Relaxed structures: Im-3m Cs(110) on R-3m TlBiS2(10-14)

4 cells of Cs(110) on 3 of TlBiS2(10-14), with [1-10] along [20-2-1]; the film is strained by +0.4% and −0.2% in the plane and +0.1% along its normal. The learned potential PET-MAD placed the film on the substrate, for up to three pairs of terminations. DFT then relaxed up to 6 Å on each side of the interface, with the rest of the substrate held and the rest of the film rigid, and the same atoms of each slab alone.

The interface (Bi24Cs12S48Tl24), relaxed in r2SCAN+rVV10:
108
Lattice="0 8.7439 0 -12.3015 0 0 0 0 46.08" pbc="T T F"
Tl -10.248 3.996 6.62
Tl -6.148 3.996 6.62
Tl -2.047 3.996 6.62
S -8.204 6.498 6.832
S -4.103 6.498 6.832
S -0.003 6.498 6.832
Bi -10.255 8.302 6.942
Bi -6.155 8.302 6.942
Bi -2.054 8.302 6.942
S -8.205 1.662 7.004
S -4.104 1.662 7.004
S -0.004 1.662 7.004
S -10.247 8.417 9.536
S -6.146 8.417 9.536
S -2.046 8.417 9.536
Bi -12.297 1.71 9.678
Bi -8.196 1.71 9.678
Bi -4.096 1.71 9.678
Tl -12.294 6.008 9.803
Tl -8.194 6.008 9.803
Tl -4.093 6.008 9.803
S -10.245 3.604 9.857
S -6.144 3.604 9.857
S -2.044 3.604 9.857
S -8.201 1.541 12.647
S -4.101 1.541 12.647
S 0 1.541 12.647
Bi -10.251 3.501 12.792
Bi -6.151 3.501 12.792
Bi -2.05 3.501 12.792
Tl -10.251 7.873 12.792
Tl -6.151 7.873 12.792
Tl -2.05 7.873 12.792
S -8.201 5.462 12.937
S -4.101 5.462 12.937
S 0 5.462 12.937
S -10.251 3.464 15.632
S -6.151 3.464 15.632
S -2.05 3.464 15.632
Tl -8.201 1.052 15.777
Tl -4.101 1.052 15.777
Tl 0 1.052 15.777
Bi -8.201 5.424 15.777
Bi -4.101 5.424 15.777
Bi 0 5.424 15.777
S -10.251 7.385 15.922
S -6.151 7.385 15.922
S -2.05 7.385 15.922
S -8.201 5.387 18.617
S -4.101 5.387 18.617
S 0 5.387 18.617
Tl -10.251 2.975 18.763
Tl -6.151 2.975 18.763
Tl -2.05 2.975 18.763
Bi -10.251 7.347 18.763
Bi -6.151 7.347 18.763
Bi -2.05 7.347 18.763
S -8.201 0.564 18.908
S -4.101 0.564 18.908
S 0 0.564 18.908
S -10.251 7.31 21.603
S -6.151 7.31 21.603
S -2.05 7.31 21.603
Bi -8.201 0.526 21.748
Bi -4.101 0.526 21.748
Bi 0 0.526 21.748
Tl -8.201 4.898 21.748
Tl -4.101 4.898 21.748
Tl 0 4.898 21.748
S -10.251 2.487 21.893
S -6.151 2.487 21.893
S -2.05 2.487 21.893
S -12.292 0.541 24.627
S -8.207 0.543 24.606
S -4.099 0.567 24.626
Bi -6.062 2.588 24.725
Bi -2.134 2.571 24.731
S -4.096 4.453 24.664
Tl -10.25 6.883 24.665
Bi -10.25 2.374 24.78
S -8.147 4.516 24.964
S -0.043 4.51 24.957
Tl -6.05 6.808 25.006
Tl -2.153 6.796 25.079
Tl -8.024 0.197 27.484
Tl -0.149 0.199 27.541
Tl -4.109 0.322 27.517
S -10.238 2.254 27.595
S -6.069 2.466 27.567
S -2.148 2.463 27.559
Bi -12.252 4.515 27.605
Bi -8.245 4.513 27.624
S -10.258 6.313 27.713
Bi -4.106 4.5 28.184
S -1.806 6.203 28.502
S -6.414 6.187 28.601
Cs -10.107 8.025 30.486
Cs -6.753 3.282 30.848
Cs -1.375 3.298 30.813
Cs -4.05 7.302 30.808
Cs -10.189 3.623 35.262
Cs -4.039 3.623 35.262
Cs -7.114 7.995 35.262
Cs -0.963 7.995 35.262
Cs -7.113 3.622 39.615
Cs -0.962 3.622 39.615
Cs -10.188 7.994 39.615
Cs -4.037 7.994 39.615

The strained slab of Im-3m Cs(110) alone (Cs12), relaxed in r2SCAN+rVV10:
12
Lattice="0 8.7439 0 -12.3015 0 0 0 0 22.4" pbc="T T F"
Cs -10.165 7.945 6.835
Cs -4.023 7.933 6.825
Cs -7.114 3.576 6.862
Cs -0.93 3.565 6.879
Cs -10.18 3.471 11.222
Cs -4.029 3.471 11.222
Cs -7.104 7.843 11.222
Cs -0.954 7.843 11.222
Cs -7.103 3.47 15.575
Cs -0.952 3.47 15.575
Cs -10.178 7.842 15.575
Cs -4.028 7.842 15.575
